Relaxed structures: C2/m Ni3Sn4(20-1) on P-3m1 PdTe2(0001)

2 cells of Ni3Sn4(20-1) on 4 of PdTe2(0001), with [010] along [11-20]; the film is strained by +2.1% and +0.4% in the plane and −0.5% along its normal. The learned potential PET-MAD placed the film on the substrate, for up to three pairs of terminations. DFT then relaxed up to 6 Å on each side of the interface, with the rest of the substrate held and the rest of the film rigid, and the same atoms of each slab alone.

The interface (18 Ni, 12 Pd, 24 Sn and 24 Te atoms), relaxed in r2SCAN+rVV10:
78
Lattice="4.0557 0 0 0 14.0493 0 0 0 40.32" pbc="T T F"
Te 2.026 1.171 6.766
Te 4.054 4.683 6.766
Te 2.026 8.195 6.766
Te 4.054 11.708 6.766
Pd 4.054 -0.001 8.134
Pd 2.026 3.511 8.134
Pd 4.054 7.024 8.134
Pd 2.026 10.536 8.134
Te 4.053 2.341 9.477
Te 2.025 5.853 9.477
Te 4.053 9.366 9.477
Te 2.025 12.878 9.477
Te 2.028 1.171 11.94
Te 0 4.683 11.94
Te 2.028 8.195 11.94
Te 0 11.708 11.94
Pd 0 0 13.307
Pd 2.028 3.512 13.307
Pd 0 7.025 13.307
Pd 2.028 10.537 13.307
Te 0 2.342 14.674
Te 2.028 5.854 14.674
Te 0 9.366 14.674
Te 2.028 12.879 14.674
Te 3.949 4.728 17.019
Te 0.1 11.754 17.022
Te 1.905 1.169 17.051
Te 2.143 8.195 17.05
Pd 1.858 3.533 18.38
Pd 0.109 7.021 18.447
Pd 2.188 10.559 18.382
Pd 3.939 14.046 18.449
Te 3.789 2.4 19.826
Te 2.164 5.795 19.848
Te 0.255 9.423 19.827
Te 1.884 12.819 19.851
Sn 1.111 0.861 21.994
Sn 2.92 7.887 21.993
Ni 2.939 5.287 22.189
Ni 1.092 12.31 22.188
Ni 3.098 2.428 22.349
Ni 0.933 9.453 22.349
Sn 0.974 3.992 22.993
Sn 3.057 11.016 22.995
Ni 0.886 6.713 23.054
Ni 3.144 13.736 23.053
Sn 2.95 6.144 24.619
Sn 1.081 13.168 24.619
Sn 3.059 1.543 24.803
Sn 0.971 8.568 24.803
Sn 1.003 3.709 26.057
Sn 3.026 10.733 26.058
Ni 1.008 0.972 26.485
Ni 3.022 7.996 26.485
Ni 3.028 5.208 26.878
Ni 1 12.233 26.878
Ni 3.029 2.413 27.291
Ni 1.001 9.437 27.291
Sn 1.001 6.689 27.611
Sn 3.029 13.714 27.611
Sn 1 1.889 28.924
Sn 3.028 8.913 28.924
Sn 3.026 4.242 29.173
Sn 0.999 11.267 29.173
Sn 1 6.471 30.657
Sn 3.028 13.496 30.657
Ni 1 3.715 30.764
Ni 3.028 10.74 30.764
Ni 1.001 0.989 31.274
Ni 3.029 8.014 31.274
Ni 3.028 5.16 31.598
Ni 1 12.185 31.598
Sn 3.026 2.477 31.983
Sn 0.998 9.501 31.983
Sn 0.999 4.573 33.366
Sn 3.027 11.598 33.366
Sn 3.029 6.951 33.567
Sn 1.001 13.975 33.567

The strained slab of C2/m Ni3Sn4(20-1) alone (18 Ni and 24 Sn atoms), relaxed in r2SCAN+rVV10:
42
Lattice="4.0557 0 0 0 14.0493 0 0 0 25.6" pbc="T T F"
Sn 0.997 0.864 6.966
Sn 3.025 7.889 6.966
Ni 3.025 5.315 7.418
Ni 0.997 12.339 7.418
Ni 3.025 2.397 7.576
Ni 0.997 9.422 7.576
Sn 0.997 3.971 7.843
Sn 3.025 10.996 7.843
Ni 0.997 6.79 8.066
Ni 3.025 13.814 8.066
Sn 3.025 6.181 9.712
Sn 0.998 13.206 9.712
Sn 3.026 1.544 9.928
Sn 0.998 8.568 9.928
Sn 0.998 3.728 11.128
Sn 3.026 10.753 11.128
Ni 0.998 0.979 11.599
Ni 3.026 8.003 11.599
Ni 3.025 5.232 11.975
Ni 0.998 12.257 11.975
Ni 3.026 2.437 12.388
Ni 0.999 9.461 12.388
Sn 0.999 6.713 12.708
Sn 3.026 13.738 12.708
Sn 0.997 1.913 14.021
Sn 3.025 8.937 14.021
Sn 3.024 4.266 14.27
Sn 0.996 11.29 14.27
Sn 0.998 6.495 15.754
Sn 3.025 13.52 15.754
Ni 0.998 3.739 15.861
Ni 3.026 10.764 15.861
Ni 0.998 1.013 16.371
Ni 3.026 8.038 16.371
Ni 3.026 5.184 16.695
Ni 0.998 12.209 16.695
Sn 3.023 2.501 17.08
Sn 0.995 9.525 17.08
Sn 0.996 4.597 18.463
Sn 3.024 11.622 18.463
Sn 3.027 6.975 18.664
Sn 0.999 13.999 18.664

The interface (18 Ni, 12 Pd, 24 Sn and 24 Te atoms), relaxed in r2SCAN+rVV10:
78
Lattice="4.0557 0 0 0 14.0493 0 0 0 40.96" pbc="T T F"
Te 2.026 1.171 6.659
Te 4.054 4.683 6.659
Te 2.026 8.195 6.659
Te 4.054 11.708 6.659
Pd 4.054 -0.001 8.028
Pd 2.026 3.511 8.028
Pd 4.054 7.024 8.028
Pd 2.026 10.536 8.028
Te 4.053 2.341 9.371
Te 2.025 5.853 9.371
Te 4.053 9.366 9.371
Te 2.025 12.878 9.371
Te 2.028 1.171 11.833
Te 0 4.683 11.833
Te 2.028 8.195 11.833
Te 0 11.708 11.833
Pd 0 0 13.2
Pd 2.028 3.512 13.2
Pd 0 7.025 13.2
Pd 2.028 10.537 13.2
Te 0 2.342 14.567
Te 2.028 5.854 14.567
Te 0 9.366 14.567
Te 2.028 12.879 14.567
Te 2.09 1.194 16.919
Te 0.099 4.747 16.93
Te 1.959 8.216 16.914
Te 3.951 11.772 16.93
Pd 4.05 0.042 18.313
Pd 2.104 3.523 18.262
Pd 4.054 7.066 18.31
Pd 1.945 10.546 18.259
Te 0.018 2.402 19.678
Te 4.029 9.426 19.671
Te 2.157 5.794 19.8
Te 1.886 12.818 19.801
Sn 2.935 0.755 21.799
Sn 1.069 7.771 21.804
Sn 3.021 5.189 22.77
Sn 0.984 12.222 22.77
Ni 0.943 0.898 23.374
Ni 3.06 7.925 23.383
Ni 0.975 3.656 23.603
Ni 3.028 10.689 23.605
Ni 0.998 6.322 24.036
Ni 3.005 13.355 24.039
Sn 2.989 2.241 24.366
Sn 1.015 9.271 24.364
Sn 3.016 6.915 25.697
Sn 0.985 13.944 25.696
Sn 0.983 4.588 25.961
Sn 3.017 11.617 25.962
Sn 3.013 2.343 27.295
Sn 0.985 9.368 27.295
Ni 3.014 5.094 27.612
Ni 0.986 12.119 27.612
Ni 0.986 0.869 28.028
Ni 3.014 7.893 28.028
Ni 0.987 3.664 28.442
Ni 3.015 10.689 28.442
Sn 0.987 6.412 28.762
Sn 3.015 13.437 28.762
Sn 3.014 4.176 30.079
Sn 0.986 11.201 30.079
Sn 0.984 1.816 30.318
Sn 3.011 8.841 30.318
Sn 0.984 6.56 31.784
Sn 3.012 13.584 31.784
Ni 3.013 2.376 31.903
Ni 0.986 9.4 31.903
Ni 3.012 5.081 32.431
Ni 0.984 12.105 32.431
Ni 0.986 0.877 32.708
Ni 3.013 7.902 32.708
Sn 0.985 3.543 33.112
Sn 3.013 10.568 33.112
Sn 3.016 1.205 34.347
Sn 0.988 8.23 34.347

The strained slab of C2/m Ni3Sn4(20-1) alone (18 Ni and 24 Sn atoms), relaxed in r2SCAN+rVV10:
42
Lattice="4.0557 0 0 0 14.0493 0 0 0 25.92" pbc="T T F"
Sn 3.007 0.717 6.635
Sn 0.979 7.742 6.635
Sn 3.007 5.263 7.886
Sn 0.979 12.288 7.886
Ni 0.979 0.889 8.252
Ni 3.007 7.914 8.252
Ni 0.979 3.7 8.535
Ni 3.007 10.725 8.535
Ni 0.979 6.4 9.045
Ni 3.007 13.424 9.045
Sn 3.007 2.216 9.232
Sn 0.979 9.24 9.232
Sn 3.007 6.962 10.651
Sn 0.979 13.986 10.651
Sn 0.979 4.609 10.898
Sn 3.007 11.633 10.897
Sn 3.006 2.368 12.228
Sn 0.978 9.393 12.228
Ni 3.007 5.119 12.545
Ni 0.979 12.143 12.545
Ni 0.979 0.894 12.961
Ni 3.007 7.918 12.961
Ni 0.98 3.689 13.374
Ni 3.008 10.714 13.374
Sn 0.98 6.437 13.694
Sn 3.008 13.462 13.694
Sn 3.007 4.201 15.012
Sn 0.979 11.226 15.012
Sn 0.977 1.841 15.251
Sn 3.004 8.866 15.251
Sn 0.977 6.584 16.717
Sn 3.005 13.609 16.717
Ni 3.006 2.4 16.836
Ni 0.979 9.425 16.836
Ni 3.005 5.106 17.364
Ni 0.977 12.13 17.364
Ni 0.979 0.902 17.641
Ni 3.006 7.927 17.641
Sn 0.978 3.568 18.045
Sn 3.005 10.592 18.045
Sn 3.009 1.23 19.28
Sn 0.981 8.255 19.28

The interface (18 Ni, 12 Pd, 24 Sn and 24 Te atoms), relaxed in r2SCAN+rVV10:
78
Lattice="4.0557 0 0 0 14.0493 0 0 0 40.32" pbc="T T F"
Te 2.026 1.171 6.665
Te 4.054 4.683 6.665
Te 2.026 8.195 6.665
Te 4.054 11.708 6.665
Pd 4.054 -0.001 8.033
Pd 2.026 3.511 8.033
Pd 4.054 7.024 8.033
Pd 2.026 10.536 8.033
Te 4.053 2.341 9.376
Te 2.025 5.853 9.376
Te 4.053 9.366 9.376
Te 2.025 12.878 9.376
Te 2.028 1.171 11.838
Te 0 4.683 11.838
Te 2.028 8.195 11.838
Te 0 11.708 11.838
Pd 0 0 13.206
Pd 2.028 3.512 13.206
Pd 0 7.025 13.206
Pd 2.028 10.537 13.206
Te 0 2.342 14.573
Te 2.028 5.854 14.573
Te 0 9.366 14.573
Te 2.028 12.879 14.573
Te 3.993 4.734 16.934
Te 1.992 8.197 16.944
Te 0.079 11.767 16.918
Te 2.07 1.179 16.968
Pd 1.969 3.557 18.301
Pd 4.035 7 18.342
Pd 2.097 10.582 18.275
Pd 0.03 14.024 18.353
Te 0.063 9.354 19.614
Te 3.997 2.319 19.663
Te 2.063 5.85 19.849
Te 2.008 12.866 19.847
Sn 1.536 1.645 21.985
Sn 2.663 8.679 22.003
Sn 3.217 4.201 22.191
Sn 0.991 11.188 22.202
Sn 1.08 6.302 23.609
Sn 3.138 13.328 23.599
Ni 1.149 3.571 23.819
Ni 3.072 10.601 23.838
Ni 1.098 0.776 24.292
Ni 3.123 7.8 24.297
Ni 3.12 5.05 24.741
Ni 1.1 12.079 24.739
Sn 3.165 2.32 25.001
Sn 1.055 9.348 25.014
Sn 1.099 4.52 26.355
Sn 3.122 11.552 26.358
Sn 3.121 6.852 26.642
Sn 1.099 13.882 26.639
Sn 3.123 2.088 27.939
Sn 1.095 9.112 27.939
Ni 1.096 6.361 28.256
Ni 3.124 13.386 28.256
Ni 1.096 3.562 28.672
Ni 3.124 10.586 28.672
Ni 1.097 0.767 29.085
Ni 3.125 7.791 29.085
Sn 3.124 5.043 29.492
Sn 1.096 12.068 29.492
Sn 3.125 0.214 30.73
Sn 1.097 7.239 30.73
Sn 1.094 2.594 30.924
Sn 3.122 9.618 30.924
Ni 3.122 2.042 32.572
Sn 3.125 4.861 32.643
Ni 1.094 9.066 32.572
Sn 1.097 11.885 32.643
Ni 1.096 6.408 33.09
Ni 3.124 13.433 33.09
Ni 1.095 3.529 33.189
Ni 3.123 10.553 33.189
Sn 1.097 0.949 33.718
Sn 3.124 7.973 33.718

The strained slab of C2/m Ni3Sn4(20-1) alone (18 Ni and 24 Sn atoms), relaxed in r2SCAN+rVV10:
42
Lattice="4.0557 0 0 0 14.0493 0 0 0 25.6" pbc="T T F"
Sn 1.105 1.786 6.877
Sn 3.133 8.81 6.877
Sn 3.133 4.207 7.073
Sn 1.105 11.231 7.073
Sn 1.105 6.296 8.474
Sn 3.133 13.32 8.474
Ni 1.105 3.615 8.843
Ni 3.133 10.639 8.843
Ni 1.105 0.749 9.218
Ni 3.133 7.773 9.218
Ni 3.133 5.07 9.706
Ni 1.105 12.094 9.706
Sn 3.133 2.327 9.781
Sn 1.105 9.352 9.781
Sn 1.105 4.526 11.313
Sn 3.133 11.551 11.313
Sn 3.133 6.875 11.579
Sn 1.105 13.9 11.579
Sn 3.132 2.097 12.885
Sn 1.105 9.121 12.885
Ni 1.106 6.37 13.201
Ni 3.134 13.395 13.201
Ni 1.105 3.571 13.618
Ni 3.133 10.596 13.618
Ni 1.106 0.776 14.031
Ni 3.134 7.8 14.031
Sn 3.133 5.052 14.438
Sn 1.105 12.077 14.438
Sn 3.134 0.223 15.676
Sn 1.106 7.248 15.676
Sn 1.103 2.603 15.87
Sn 3.131 9.628 15.87
Ni 3.131 2.051 17.518
Ni 1.103 9.075 17.518
Sn 3.134 4.87 17.589
Sn 1.106 11.895 17.589
Ni 1.105 6.417 18.036
Ni 3.133 13.442 18.036
Ni 1.105 3.538 18.135
Ni 3.132 10.562 18.135
Sn 1.106 0.958 18.664
Sn 3.134 7.982 18.664
